Relaxed point defects in XeSrRb2O6 (Fm-3m)

Each is one defect in a periodic cell, named by the atoms that it adds and removes. Nearby atoms may have rearranged, and its site needn't be the most stable one. Unless it was free, the lattice is the bulk crystal's, which may come from another functional.

One O vacancy (O35Rb12Sr6Xe6, charge +1, atomic moments summing to 0.8 μB), loosely relaxed in r2SCAN:
59
Lattice="8.6193 4.3096 -4.3096 4.3096 -8.6193 -4.3096 -4.3096 -4.3096 -8.6193" pbc="T T T"
Rb 6.466 -6.46 -15.078
O 6.226 -8.704 -12.962
O 2.368 -8.591 -12.931
Xe 4.296 -8.641 -12.943
O 4.347 -6.715 -12.944
O 8.637 -6.226 -12.929
Sr 4.295 -4.352 -12.937
O 6.67 -4.332 -12.932
Xe 8.596 -4.296 -12.928
O 4.419 -1.953 -12.933
Xe 4.311 -0.004 -12.929
O 4.319 -8.642 -11.017
O -0.099 -4.301 -10.968
O 8.609 -4.293 -10.998
O 4.43 -0.005 -10.98
Rb 2.155 -6.467 -10.784
Rb 6.462 -6.475 -10.785
Rb 2.167 -2.162 -10.769
Rb 2.152 -10.696 -10.704
Rb 6.466 -2.221 -10.711
O 4.317 -4.308 -10.552
O -0.012 -8.606 -10.55
Sr 4.304 -8.613 -8.654
O 1.911 -8.552 -8.612
O -0.094 -6.663 -8.621
O 8.604 -6.679 -8.597
O 4.318 -6.234 -8.622
Sr 0.101 -4.312 -8.619
O 2.388 -4.31 -8.621
Xe 4.32 -4.306 -8.625
O 6.248 -4.307 -8.622
Sr 8.61 -4.307 -8.624
O 11.022 -4.31 -8.613
O 4.317 -2.379 -8.622
O -0.099 -1.962 -8.631
O 8.607 -1.934 -8.641
Sr 4.295 0.006 -8.58
O 6.669 0.001 -8.598
Xe 8.595 -0.005 -8.635
O 4.316 -4.308 -6.696
O 8.635 -0.005 -6.705
Rb 2.164 -6.458 -6.474
Rb 6.465 -6.397 -6.534
Rb 2.156 -2.147 -6.464
Rb 6.461 -2.145 -6.456
Rb 6.467 2.146 -6.47
O 4.414 -8.624 -6.26
O -0.095 -4.309 -6.267
O 8.604 -4.333 -6.253
O 4.345 0.013 -6.216
O 1.911 -4.32 -4.378
O 4.425 -6.674 -4.309
Sr 4.305 -4.279 -4.319
O -0.014 -2.382 -4.323
O 4.317 -1.915 -4.289
O 2.367 0 -4.338
Xe 4.295 0.011 -4.29
O 6.225 0.03 -4.227
Rb 2.15 -2.229 -2.237

One Xe vacancy (O36Rb12Sr6Xe5, charge -8, atomic moments summing to 1.8 μB), loosely relaxed in r2SCAN:
59
Lattice="8.6193 4.3096 -4.3096 4.3096 -8.6193 -4.3096 -4.3096 -4.3096 -8.6193" pbc="T T T"
Rb 6.356 -6.402 -15.029
O 8.604 -6.327 -13.235
O 6.379 -8.588 -13.085
O 6.54 -4.175 -13.04
O 2.314 -8.637 -12.924
Xe 4.336 -8.579 -12.917
O 4.293 -6.501 -12.926
Sr 4.26 -4.192 -12.947
O 0.114 -11.204 -12.519
O 8.534 -4.518 -10.911
O -0.061 -4.43 -10.884
O 4.39 -8.608 -10.84
Rb 2.214 -6.417 -10.768
Rb 2.324 -10.597 -10.682
Rb 6.398 -6.471 -10.745
O 4.356 -4.166 -10.68
Rb 2.024 -2.278 -10.662
O 0.102 -8.345 -10.618
Rb 6.578 -2.297 -10.641
O 6.614 -0.054 -8.874
O 11.115 -4.878 -8.747
O 2.227 -4.362 -8.658
O 8.784 -2.095 -8.654
Sr 4.332 0.012 -8.697
Xe -0.024 -8.593 -8.63
O 4.362 -6.383 -8.588
Sr 8.734 -4.404 -8.617
Sr -0.129 -4.301 -8.571
Xe 4.303 -4.318 -8.599
O 4.267 -2.251 -8.627
O 0.009 -1.998 -8.633
Sr 4.293 -8.659 -8.486
O 1.998 -8.601 -8.518
O 8.427 -6.669 -8.482
O 6.384 -4.281 -8.538
O -0.029 -6.593 -8.394
O -2.495 -4.186 -8.1
O -3.749 -3.769 -7.565
Rb 6.295 2.017 -6.657
O 8.464 0.035 -6.603
Rb 2.199 -6.505 -6.46
O 4.253 -4.414 -6.541
Rb 2.204 -2.155 -6.479
Rb 6.448 -2.188 -6.473
Rb 6.437 -6.456 -6.424
O 4.244 0.071 -6.389
O 0.28 -4.327 -6.311
O 8.629 -4.283 -6.322
O 8.059 3.22 -4.864
O 4.396 -2.095 -4.383
Sr 4.342 -4.454 -4.255
Xe 0.047 -4.343 -4.33
O 0.008 -2.335 -4.33
Xe 4.268 -0.05 -4.3
O 6.3 0.151 -4.276
O 2.255 -0.144 -4.219
O 2.054 -4.314 -4.121
Rb 2.199 -2.185 -2.195
O -0.118 -0.424 -1.726

One Xe vacancy (O36Rb12Sr6Xe5, charge -6, atomic moments summing to 3.7 μB), loosely relaxed in r2SCAN:
59
Lattice="8.6193 4.3096 -4.3096 4.3096 -8.6193 -4.3096 -4.3096 -4.3096 -8.6193" pbc="T T T"
Rb 6.375 -6.4 -15.025
O 6.37 -8.619 -13.073
O 8.589 -6.346 -13.129
O 6.555 -4.192 -12.99
O 2.321 -8.66 -12.922
Xe 4.335 -8.602 -12.917
O 4.298 -6.549 -12.936
Sr 4.271 -4.267 -12.917
Xe 8.593 -4.3 -12.939
O 0.155 -11.228 -12.608
O 4.386 -8.592 -10.858
O -0.06 -4.375 -10.885
O 8.55 -4.42 -10.911
Rb 2.161 -6.471 -10.779
Rb 6.451 -6.498 -10.775
Rb 2.332 -10.61 -10.666
Rb 1.997 -2.258 -10.687
Rb 6.613 -2.26 -10.662
O 0.057 -8.502 -10.629
O 4.356 -4.247 -10.611
O 6.609 -0.046 -8.788
O 11.091 -4.707 -8.74
O 8.487 -6.658 -8.551
O 4.353 -6.317 -8.583
O 2.309 -4.36 -8.648
Sr 8.679 -4.375 -8.611
Sr -0.064 -4.307 -8.576
Xe 4.311 -4.322 -8.605
O 6.31 -4.291 -8.554
O 4.283 -2.319 -8.65
O 8.696 -2.061 -8.592
O 0.023 -2.007 -8.603
Sr 4.325 -0.015 -8.648
O 1.999 -8.593 -8.539
Sr 4.295 -8.639 -8.508
O -0.029 -6.604 -8.509
O -2.481 -4.223 -8.191
O -3.715 -3.785 -7.683
O 4.272 -4.367 -6.612
O 8.52 0.085 -6.58
Rb 6.281 2.023 -6.625
Rb 2.134 -6.502 -6.449
Rb 6.501 -6.466 -6.428
Rb 2.169 -2.15 -6.442
Rb 6.477 -2.162 -6.439
O 4.259 0.006 -6.357
O 0.16 -4.348 -6.295
O 8.621 -4.321 -6.315
O 4.186 -8.998 -6.003
O 8.011 3.36 -4.823
Sr 4.346 -4.418 -4.289
Xe 0.031 -4.329 -4.304
O 0.027 -2.318 -4.318
O 4.369 -2.081 -4.337
Xe 4.278 -0.042 -4.293
O 6.309 0.128 -4.263
O 2.047 -4.369 -4.201
O 2.266 -0.093 -4.222
Rb 2.224 -2.213 -2.219

One Xe vacancy (O36Rb12Sr6Xe5, charge -4, atomic moments summing to 1.8 μB), loosely relaxed in r2SCAN:
59
Lattice="8.6193 4.3096 -4.3096 4.3096 -8.6193 -4.3096 -4.3096 -4.3096 -8.6193" pbc="T T T"
Rb 6.421 -6.432 -15.054
O 2.33 -8.683 -12.957
Xe 4.34 -8.578 -12.955
O 6.332 -8.55 -13.005
Sr 4.272 -4.205 -12.955
O 6.596 -4.247 -13.014
O 4.278 -6.572 -12.935
O 8.58 -6.277 -12.935
O 0.64 -12.053 -12.394
O 4.449 0.31 -11.223
O -0.023 -4.286 -10.952
O 8.521 -4.264 -10.969
O 4.357 -8.606 -10.934
Rb 2.16 -6.436 -10.79
Rb 6.44 -6.443 -10.793
Rb 2.151 -2.139 -10.815
Rb 6.463 -2.116 -10.795
Rb 2.325 -10.656 -10.643
O 0.062 -8.677 -10.639
O 4.326 -4.259 -10.631
O 12.298 -4.821 -9.522
O 11.094 -4.418 -8.936
O -0.046 -6.59 -8.662
O 2.313 -4.313 -8.656
Sr 8.671 -4.31 -8.663
O 8.657 -1.99 -8.703
O 0.078 -1.944 -8.672
Sr 4.327 0.021 -8.721
O 6.647 -0.009 -8.678
Xe -0.029 -8.598 -8.634
Sr 4.296 -8.607 -8.628
O 8.587 -6.635 -8.646
O 4.331 -6.306 -8.582
Sr -0.042 -4.253 -8.63
Xe 4.314 -4.296 -8.632
O 6.314 -4.271 -8.615
O 4.288 -2.3 -8.639
O 1.989 -8.591 -8.52
O -2.46 -4.015 -8.482
Rb 2.048 -6.382 -6.565
O 4.296 -4.369 -6.622
O 8.592 -0.08 -6.637
Rb 6.294 2.015 -6.573
Rb 6.582 -6.37 -6.539
Rb 6.455 -2.154 -6.484
Rb 2.177 -2.136 -6.486
O 8.662 -4.264 -6.335
O 0.055 -4.227 -6.302
O 4.235 -0.023 -6.34
O 8.463 2.606 -4.683
O 2.039 -4.374 -4.27
Xe 0.027 -4.315 -4.306
Sr 4.344 -4.308 -4.321
O 4.305 -2.016 -4.298
Xe 4.28 -0.008 -4.326
O 6.271 0.027 -4.331
O 0.034 -2.301 -4.175
O 2.275 -0.007 -4.226
Rb 2.213 -2.188 -2.188

One Xe vacancy (O36Rb12Sr6Xe5, charge -2, atomic moments summing to 3.6 μB), loosely relaxed in r2SCAN:
59
Lattice="8.6193 4.3096 -4.3096 4.3096 -8.6193 -4.3096 -4.3096 -4.3096 -8.6193" pbc="T T T"
Rb 6.461 -6.421 -15.074
O 2.356 -8.617 -12.969
Xe 4.334 -8.597 -12.96
O 6.313 -8.636 -13.011
O 4.333 -6.632 -12.985
O 8.618 -6.309 -13.047
Sr 4.268 -4.26 -12.935
O 6.608 -4.319 -12.946
O 5.018 0.125 -11.351
O 4.361 -8.587 -10.978
O 8.658 -4.36 -10.958
O -0.091 -4.297 -10.925
Rb 6.458 -6.465 -10.782
Rb 2.134 -6.45 -10.779
Rb 2.265 -10.598 -10.71
Rb 2.09 -2.267 -10.725
Rb 6.542 -2.343 -10.664
O -0.013 -8.616 -10.633
O 4.311 -4.375 -10.627
O 11.911 -4.933 -8.743
O 2.278 -4.304 -8.651
O 4.292 -2.316 -8.748
Sr 4.335 -0.02 -8.663
Xe -0.019 -8.625 -8.647
O 1.982 -8.589 -8.612
Sr 4.296 -8.602 -8.635
O -0.108 -6.632 -8.618
O 8.658 -6.648 -8.615
Sr -0.072 -4.298 -8.594
Xe 4.292 -4.311 -8.628
O 6.314 -4.32 -8.591
Sr 8.632 -4.328 -8.643
O -0.038 -1.957 -8.633
O 8.724 -1.969 -8.65
O 6.674 -0.063 -8.619
O 4.299 -6.311 -8.51
O -2.695 -4.468 -7.963
O 8.629 -0.038 -6.652
Rb 2.042 -6.345 -6.605
O 4.276 -4.221 -6.644
Rb 6.307 2.039 -6.578
Rb 6.499 -6.379 -6.522
Rb 6.437 -2.169 -6.466
Rb 2.171 -2.136 -6.489
O 8.688 -4.318 -6.322
O -0.006 -4.236 -6.251
O 4.261 -0.02 -6.294
O 4.096 -7.984 -5.333
O 8.268 2.544 -4.652
O 4.027 -6.842 -4.633
Sr 4.315 -4.353 -4.345
Xe 0.015 -4.305 -4.295
O 1.969 -4.265 -4.29
O 4.254 -1.994 -4.277
O 2.289 0.023 -4.259
Xe 4.277 -0.02 -4.299
O 6.253 -0.031 -4.288
O -0.037 -2.334 -4.211
Rb 2.17 -2.189 -2.162

One Xe vacancy (O36Rb12Sr6Xe5, charge -9, atomic moments summing to 0.9 μB), loosely relaxed in r2SCAN:
59
Lattice="8.6193 4.3096 -4.3096 4.3096 -8.6193 -4.3096 -4.3096 -4.3096 -8.6193" pbc="T T T"
Rb 6.339 -6.385 -15.023
O 8.602 -6.335 -13.257
O 6.382 -8.59 -13.119
O 6.534 -4.15 -13.047
O 2.307 -8.646 -12.928
Xe 4.333 -8.572 -12.917
O 4.283 -6.476 -12.921
Sr 4.255 -4.174 -12.943
O 0.112 -11.209 -12.508
O 8.536 -4.53 -10.898
O -0.072 -4.438 -10.871
O 4.394 -8.606 -10.825
Rb 6.404 -6.477 -10.751
Rb 2.212 -6.421 -10.772
Rb 2.328 -10.599 -10.681
O 4.368 -4.159 -10.674
Rb 2.013 -2.278 -10.655
O 0.108 -8.334 -10.625
Rb 6.597 -2.302 -10.635
O 6.6 -0.062 -8.906
O 11.118 -4.893 -8.742
O 2.229 -4.368 -8.67
O 8.799 -2.114 -8.666
Sr 4.333 0.014 -8.705
Xe -0.023 -8.59 -8.631
O 4.37 -6.381 -8.591
Sr 8.741 -4.411 -8.615
Sr -0.135 -4.299 -8.57
Xe 4.306 -4.317 -8.599
O 4.264 -2.253 -8.619
O 0.01 -2.002 -8.637
Sr 4.293 -8.657 -8.476
O 2.007 -8.593 -8.507
O 8.407 -6.67 -8.466
O 6.384 -4.276 -8.531
O -0.023 -6.584 -8.382
O -2.501 -4.199 -8.095
O -3.753 -3.778 -7.555
Rb 6.301 2.014 -6.668
O 8.454 0.048 -6.586
Rb 2.189 -6.499 -6.459
O 4.249 -4.429 -6.541
Rb 2.201 -2.153 -6.47
Rb 6.459 -2.178 -6.473
Rb 6.441 -6.458 -6.421
O 4.249 0.081 -6.405
O 0.292 -4.317 -6.329
O 8.614 -4.282 -6.331
O 8.063 3.204 -4.864
O 4.406 -2.117 -4.396
Sr 4.345 -4.467 -4.253
Xe 0.046 -4.342 -4.333
O 0.002 -2.317 -4.338
Xe 4.267 -0.055 -4.299
O 6.304 0.18 -4.254
O 2.248 -0.152 -4.214
O 2.067 -4.313 -4.111
Rb 2.198 -2.195 -2.209
O -0.118 -0.43 -1.725

One Xe vacancy (O36Rb12Sr6Xe5, charge -5, atomic moments summing to 2.7 μB), loosely relaxed in r2SCAN:
59
Lattice="8.6193 4.3096 -4.3096 4.3096 -8.6193 -4.3096 -4.3096 -4.3096 -8.6193" pbc="T T T"
Rb 6.393 -6.43 -15.053
O 2.305 -8.715 -12.953
O 6.356 -8.544 -13.009
Sr 4.274 -4.199 -12.955
O 6.598 -4.249 -13.006
Xe 4.341 -8.579 -12.946
O 4.266 -6.538 -12.924
O 8.577 -6.279 -12.915
Xe 8.589 -4.291 -12.939
O 0.626 -12.001 -12.412
O 4.462 0.352 -11.232
O 8.506 -4.263 -10.968
O 4.358 -8.607 -10.884
O -0.004 -4.289 -10.947
Rb 2.174 -6.454 -10.8
Rb 6.425 -6.463 -10.797
Rb 2.143 -2.128 -10.808
Rb 6.472 -2.094 -10.789
Rb 2.352 -10.659 -10.635
O 0.063 -8.695 -10.634
O 4.331 -4.256 -10.633
O 12.306 -4.815 -9.554
O 11.093 -4.414 -8.978
O -0.054 -6.591 -8.673
O 8.592 -6.635 -8.653
O 2.31 -4.32 -8.667
Sr 8.675 -4.315 -8.663
O 0.099 -1.969 -8.678
O 8.646 -2.024 -8.715
Sr 4.326 0.021 -8.73
O 6.613 -0.013 -8.674
Sr 4.296 -8.603 -8.594
O 4.33 -6.303 -8.575
Sr -0.051 -4.254 -8.634
Xe 4.313 -4.294 -8.633
O 6.316 -4.277 -8.623
O 4.285 -2.296 -8.649
O 1.986 -8.584 -8.497
O -2.472 -3.959 -8.511
Rb 2.035 -6.364 -6.552
O 4.295 -4.356 -6.622
O 8.596 -0.09 -6.608
Rb 6.31 1.996 -6.58
Rb 6.596 -6.36 -6.532
Rb 6.476 -2.156 -6.479
Rb 2.153 -2.141 -6.471
O 8.668 -4.274 -6.356
O 4.23 -0.03 -6.351
O 0.043 -4.238 -6.346
O 8.458 2.611 -4.687
O 2.074 -4.411 -4.273
Xe 0.026 -4.321 -4.307
Sr 4.347 -4.334 -4.319
O 4.314 -2.037 -4.295
Xe 4.284 -0.014 -4.326
O 6.28 0.034 -4.328
O 2.274 0.002 -4.201
O 0.031 -2.262 -4.147
Rb 2.203 -2.208 -2.209

One Xe vacancy (O36Rb12Sr6Xe5, charge -7, atomic moments summing to 0.9 μB), loosely relaxed in r2SCAN:
59
Lattice="8.6193 4.3096 -4.3096 4.3096 -8.6193 -4.3096 -4.3096 -4.3096 -8.6193" pbc="T T T"
Rb 6.371 -6.402 -15.026
O 8.597 -6.331 -13.163
O 6.371 -8.606 -13.053
O 6.551 -4.196 -13.013
O 2.322 -8.631 -12.925
Xe 4.338 -8.592 -12.917
O 4.311 -6.538 -12.942
Xe 8.592 -4.29 -12.934
Sr 4.265 -4.249 -12.935
O 0.128 -11.22 -12.589
O 0.564 -12.389 -11.942
O 4.383 -8.597 -10.856
O -0.039 -4.395 -10.892
O 8.558 -4.449 -10.912
Rb 2.193 -6.434 -10.755
Rb 2.326 -10.599 -10.671
Rb 6.415 -6.471 -10.743
O 4.343 -4.211 -10.669
Rb 2.021 -2.284 -10.664
O 0.075 -8.441 -10.618
Rb 6.585 -2.292 -10.632
O 11.102 -4.745 -8.755
O 6.617 -0.036 -8.798
O 4.283 -2.263 -8.674
Sr 4.328 0.001 -8.664
O 4.349 -6.37 -8.58
O 2.243 -4.355 -8.643
Sr 8.696 -4.38 -8.61
Sr -0.101 -4.303 -8.58
Xe 4.304 -4.321 -8.605
O 6.367 -4.3 -8.551
O 8.725 -2.065 -8.605
O 0.003 -1.999 -8.612
Sr 4.292 -8.651 -8.501
O 1.994 -8.601 -8.519
O 8.498 -6.667 -8.534
O -0.049 -6.601 -8.471
O -2.493 -4.202 -8.121
O 4.272 -4.395 -6.559
O 8.514 0.073 -6.599
Rb 6.278 2.024 -6.63
Rb 2.166 -6.482 -6.472
Rb 6.475 -6.436 -6.456
Rb 2.196 -2.175 -6.478
Rb 6.45 -2.192 -6.465
O 4.24 0.029 -6.362
O 0.186 -4.354 -6.3
O 8.651 -4.311 -6.315
O 8.025 3.308 -4.829
O 4.361 -2.082 -4.353
Sr 4.35 -4.431 -4.271
Xe 0.039 -4.335 -4.317
O 0.029 -2.329 -4.339
Xe 4.275 -0.048 -4.298
O 6.3 0.109 -4.298
O 2.049 -4.356 -4.173
O 2.264 -0.095 -4.195
Rb 2.227 -2.21 -2.22
O -0.101 -0.432 -1.704

One Xe vacancy (O36Rb12Sr6Xe5, charge -3, atomic moments summing to 2.7 μB), loosely relaxed in r2SCAN:
59
Lattice="8.6193 4.3096 -4.3096 4.3096 -8.6193 -4.3096 -4.3096 -4.3096 -8.6193" pbc="T T T"
Rb 6.422 -6.443 -15.072
Xe 4.338 -8.581 -12.955
O 6.331 -8.55 -12.999
Sr 4.271 -4.221 -12.954
O 6.614 -4.248 -13.005
O 2.324 -8.676 -12.943
O 4.273 -6.574 -12.947
O 8.583 -6.258 -12.934
O 0.639 -12.044 -12.388
O 4.471 0.313 -11.216
O -0.019 -4.291 -10.996
O 8.53 -4.271 -10.985
O 4.368 -8.599 -10.931
Rb 2.191 -6.445 -10.772
Rb 6.414 -6.425 -10.808
Rb 2.183 -2.11 -10.808
Rb 6.452 -2.1 -10.798
Rb 2.336 -10.659 -10.648
O 0.055 -8.654 -10.621
O 4.313 -4.261 -10.634
O 12.289 -4.849 -9.518
O 11.085 -4.453 -8.937
O 8.587 -6.677 -8.655
O -0.038 -6.604 -8.669
O 2.307 -4.311 -8.658
Sr 8.664 -4.315 -8.666
O 8.657 -1.999 -8.695
O 0.075 -1.949 -8.673
Sr 4.326 0.031 -8.717
O 6.643 -0.006 -8.664
Xe -0.024 -8.592 -8.634
Sr 4.304 -8.607 -8.634
O 4.332 -6.31 -8.571
Sr -0.042 -4.254 -8.635
Xe 4.311 -4.291 -8.63
O 6.315 -4.287 -8.627
O 4.296 -2.288 -8.639
O 1.979 -8.591 -8.528
O -2.467 -4.005 -8.483
O 4.302 -4.348 -6.611
O 8.596 -0.067 -6.636
Rb 6.315 2.017 -6.592
Rb 2.067 -6.381 -6.546
Rb 6.553 -6.355 -6.511
Rb 2.158 -2.16 -6.504
Rb 6.477 -2.174 -6.508
O 8.657 -4.283 -6.338
O 0.044 -4.248 -6.315
O 4.235 -0.028 -6.277
O 8.438 2.582 -4.664
O 2.044 -4.369 -4.276
Xe 0.026 -4.321 -4.311
Sr 4.344 -4.278 -4.312
O 4.299 -1.95 -4.298
Xe 4.279 -0.002 -4.325
O 6.224 0.02 -4.338
O 0.043 -2.293 -4.189
O 2.327 -0.004 -4.249
Rb 2.172 -2.189 -2.168

One Xe vacancy (O36Rb12Sr6Xe5, charge -1, atomic moments summing to 2.7 μB), loosely relaxed in r2SCAN:
59
Lattice="8.6193 4.3096 -4.3096 4.3096 -8.6193 -4.3096 -4.3096 -4.3096 -8.6193" pbc="T T T"
Rb 6.477 -6.441 -15.097
O 2.348 -8.61 -12.966
Xe 4.336 -8.591 -12.956
O 6.325 -8.621 -13.007
O 4.329 -6.616 -12.982
O 8.63 -6.294 -13.025
O 6.623 -4.329 -12.938
Sr 4.272 -4.244 -12.933
O 5.051 0.081 -11.368
O 4.357 -8.579 -10.962
O 8.649 -4.362 -10.969
O -0.066 -4.304 -10.945
Rb 2.141 -6.471 -10.794
Rb 6.454 -6.48 -10.805
Rb 2.256 -10.611 -10.74
Rb 6.541 -2.331 -10.676
Rb 2.107 -2.219 -10.741
O -0.018 -8.611 -10.619
O 4.31 -4.37 -10.589
O 2.314 -4.301 -8.657
O 4.312 -2.352 -8.737
Sr 4.34 -0.017 -8.668
Xe -0.021 -8.623 -8.646
O 1.965 -8.578 -8.615
Sr 4.291 -8.598 -8.619
O 8.634 -6.671 -8.616
O -0.09 -6.643 -8.621
Sr -0.076 -4.289 -8.588
Xe 4.289 -4.313 -8.628
O 6.266 -4.343 -8.595
Sr 8.623 -4.331 -8.639
O -0.016 -1.961 -8.639
O 8.704 -1.964 -8.647
O 6.676 -0.055 -8.612
O 4.285 -6.272 -8.534
O -2.637 -4.47 -7.957
O 4.271 -4.231 -6.679
O 8.63 -0.028 -6.656
Rb 2.029 -6.352 -6.581
Rb 6.331 2.063 -6.567
Rb 6.483 -6.408 -6.464
Rb 6.463 -2.169 -6.46
Rb 2.141 -2.127 -6.486
O 8.676 -4.315 -6.327
O 4.265 -0.027 -6.269
O -0.01 -4.245 -6.246
O 4.025 -7.999 -5.37
O 4.054 -6.837 -4.682
O 8.282 2.559 -4.66
O 7.608 3.682 -4.385
Sr 4.308 -4.375 -4.348
Xe 0.012 -4.302 -4.295
O 1.96 -4.257 -4.3
O 4.252 -1.977 -4.279
O 2.308 0.02 -4.257
Xe 4.276 -0.022 -4.295
O 6.231 -0.03 -4.287
O -0.039 -2.335 -4.224
Rb 2.132 -2.168 -2.125

One interstitial O atom (O37Rb12Sr6Xe6, charge -2), loosely relaxed in r2SCAN:
61
Lattice="8.6193 4.3096 -4.3096 4.3096 -8.6193 -4.3096 -4.3096 -4.3096 -8.6193" pbc="T T T"
Rb 6.46 -6.53 -15.103
Xe 4.278 -8.595 -12.879
O 6.206 -8.631 -12.929
O 4.347 -6.661 -12.889
Sr 4.287 -4.315 -12.945
O 6.638 -4.333 -12.924
Xe 8.568 -4.341 -12.877
O 2.373 -8.493 -12.785
O 8.568 -6.264 -12.848
O 4.183 -1.994 -12.843
O 4.35 -8.65 -10.957
O 0.071 -4.333 -11.034
O 8.531 -4.3 -10.96
O 4.308 0.054 -10.909
Rb 2.113 -10.799 -10.8
Rb 6.424 -6.455 -10.758
Rb 6.359 -2.139 -10.757
Rb 2.159 -6.426 -10.717
Rb 2.162 -2.111 -10.732
O 4.168 -4.225 -10.621
O -0.043 -8.711 -10.479
O 6.295 -4.322 -8.861
O 4.273 -6.333 -8.815
O -0.066 -6.723 -8.656
Xe 4.291 -4.331 -8.689
O 1.883 -8.653 -8.591
Sr 4.29 -8.602 -8.593
O 8.7 -6.652 -8.611
O -2.317 -4.545 -8.641
Sr -0.041 -4.3 -8.628
O 2.253 -4.324 -8.6
Sr 8.574 -4.284 -8.57
O 10.878 -4.291 -8.619
O 4.301 -2.293 -8.568
O -0.071 -1.911 -8.606
O 8.518 -1.91 -8.594
Sr 4.283 -0.012 -8.63
Xe 8.58 0.013 -8.622
O 6.666 0.086 -8.531
O 8.677 0.021 -6.694
Rb 1.873 -6.541 -6.535
Rb 6.667 -6.55 -6.544
Rb 2.154 -2.183 -6.531
Rb 6.423 -2.183 -6.496
Rb 6.454 2.195 -6.44
O 4.272 -8.818 -6.327
O 4.845 -4.521 -6.257
O 4.272 0.083 -6.263
O -0.116 -4.327 -6.238
O 8.547 -4.27 -6.193
O 4.233 -5.791 -5.843
O 4.795 -6.245 -4.567
O 1.89 -4.378 -4.394
O 0.045 -2.377 -4.356
O 4.264 -1.856 -4.391
O 6.242 -0.033 -4.394
O 2.39 0.06 -4.304
Xe 4.319 0.052 -4.343
Xe 8.601 4.247 -4.324
Sr 4.201 -4.074 -4.079
Rb 2.101 -2.12 -2.134

One interstitial O atom (O37Rb12Sr6Xe6, charge -1, atomic moments summing to 0.9 μB), loosely relaxed in r2SCAN:
61
Lattice="8.6193 4.3096 -4.3096 4.3096 -8.6193 -4.3096 -4.3096 -4.3096 -8.6193" pbc="T T T"
Rb 6.443 -6.508 -15.085
Sr 4.285 -4.328 -12.953
Xe 4.277 -8.609 -12.892
O 6.207 -8.645 -12.941
O 4.342 -6.678 -12.891
O 6.638 -4.332 -12.916
Xe 8.564 -4.345 -12.882
O 2.365 -8.525 -12.81
O 8.566 -6.264 -12.848
O 4.192 -1.985 -12.831
O 4.347 -8.65 -10.968
O 0.071 -4.329 -11.029
O 8.526 -4.309 -10.964
O 4.324 0.097 -10.948
Rb 2.132 -10.784 -10.787
Rb 6.433 -6.465 -10.767
Rb 6.391 -2.137 -10.757
Rb 2.156 -6.436 -10.729
Rb 2.149 -2.111 -10.734
O 4.172 -4.211 -10.607
O -0.047 -8.723 -10.483
O 4.278 -6.306 -8.798
O 6.293 -4.321 -8.799
O -0.068 -6.725 -8.663
Xe 4.305 -4.329 -8.685
O 1.877 -8.651 -8.583
Sr 4.286 -8.605 -8.599
O 8.702 -6.647 -8.604
O -2.321 -4.491 -8.646
Sr -0.019 -4.311 -8.631
Sr 8.597 -4.284 -8.583
O 10.924 -4.218 -8.622
O -0.065 -1.924 -8.61
O 8.515 -1.913 -8.597
Sr 4.286 -0.007 -8.626
Xe 8.588 0.011 -8.628
O 2.301 -4.32 -8.522
O 4.314 -2.326 -8.521
O 6.669 0.088 -8.537
O 8.682 0.027 -6.699
Rb 1.816 -6.541 -6.536
Rb 6.673 -6.546 -6.535
Rb 2.14 -2.157 -6.504
Rb 6.441 -2.171 -6.478
Rb 6.45 2.181 -6.451
O 4.283 -8.81 -6.307
O 4.777 -4.569 -6.314
O 4.268 0.092 -6.259
O -0.119 -4.32 -6.245
O 8.549 -4.279 -6.206
O 4.165 -5.836 -5.876
O 4.729 -6.307 -4.602
O 1.899 -4.382 -4.409
O 0.049 -2.375 -4.353
O 4.257 -1.855 -4.396
O 6.24 -0.026 -4.389
O 2.39 0.078 -4.293
Xe 4.318 0.054 -4.342
Xe 8.617 4.247 -4.331
Sr 4.216 -4.076 -4.082
Rb 2.112 -2.125 -2.139

One interstitial Rb atom (O36Rb13Sr6Xe6, charge +1), loosely relaxed in r2SCAN:
61
Lattice="8.6193 4.3096 -4.3096 4.3096 -8.6193 -4.3096 -4.3096 -4.3096 -8.6193" pbc="T T T"
Rb 6.482 -6.425 -15.042
O 2.463 -8.851 -13.141
O 8.668 -6.249 -12.953
Sr 4.349 -4.341 -12.97
Xe 4.395 -8.586 -12.894
O 4.175 -6.687 -12.882
O 6.722 -4.337 -12.941
O 4.464 -1.973 -12.92
Xe 4.255 -0.064 -12.904
O 6.3 -8.42 -12.745
O 0.319 -4.473 -11.074
O 4.202 -8.602 -10.984
O 8.634 -4.331 -11.009
O 4.478 -0.08 -10.999
Rb 2.175 -10.796 -10.8
Rb 2.152 -6.53 -10.827
Rb 2.402 -2.18 -10.799
Rb 6.513 -2.18 -10.796
Rb 6.502 -6.444 -10.733
O 0.032 -8.621 -10.563
O 4.456 -4.291 -10.594
O -2.439 -4.119 -8.861
O 4.016 -6.216 -8.761
O 2.338 -4.129 -8.822
Sr 4.334 -8.678 -8.66
Xe 4.246 -4.28 -8.684
Sr 8.622 -4.295 -8.67
O 4.469 -2.373 -8.7
Xe 0.025 -8.637 -8.633
O 1.952 -8.613 -8.623
O -0.002 -6.703 -8.629
Sr -0.011 -4.362 -8.611
O 8.615 -1.956 -8.645
Sr 4.348 0.004 -8.634
O 6.721 -0.006 -8.63
O 0.314 -1.9 -8.506
O 6.176 -4.542 -8.431
O 10.968 -4.515 -8.444
O 4.028 -4.179 -6.75
O 8.67 -0.019 -6.718
Rb 1.963 -6.48 -6.486
Rb 5.16 -6.47 -6.468
Rb 7.837 -6.483 -6.501
Rb 6.499 -2.236 -6.531
Rb 6.492 2.076 -6.541
Rb 2.147 -2.142 -6.444
O -0.007 -4.33 -6.266
O 4.183 -0.093 -6.29
O 4.018 -8.763 -6.219
O 8.921 -4.174 -6.211
O 6.306 -0.234 -4.549
O 4.622 1.856 -4.492
O 1.951 -4.36 -4.358
O 4.198 -1.989 -4.376
Xe 4.403 -0.081 -4.391
Xe 0.025 -4.329 -4.329
Sr 4.332 -4.305 -4.28
O 0.049 -2.4 -4.341
O 4.032 -6.751 -4.174
O 2.471 0.175 -4.123
Rb 2.173 -2.171 -2.174
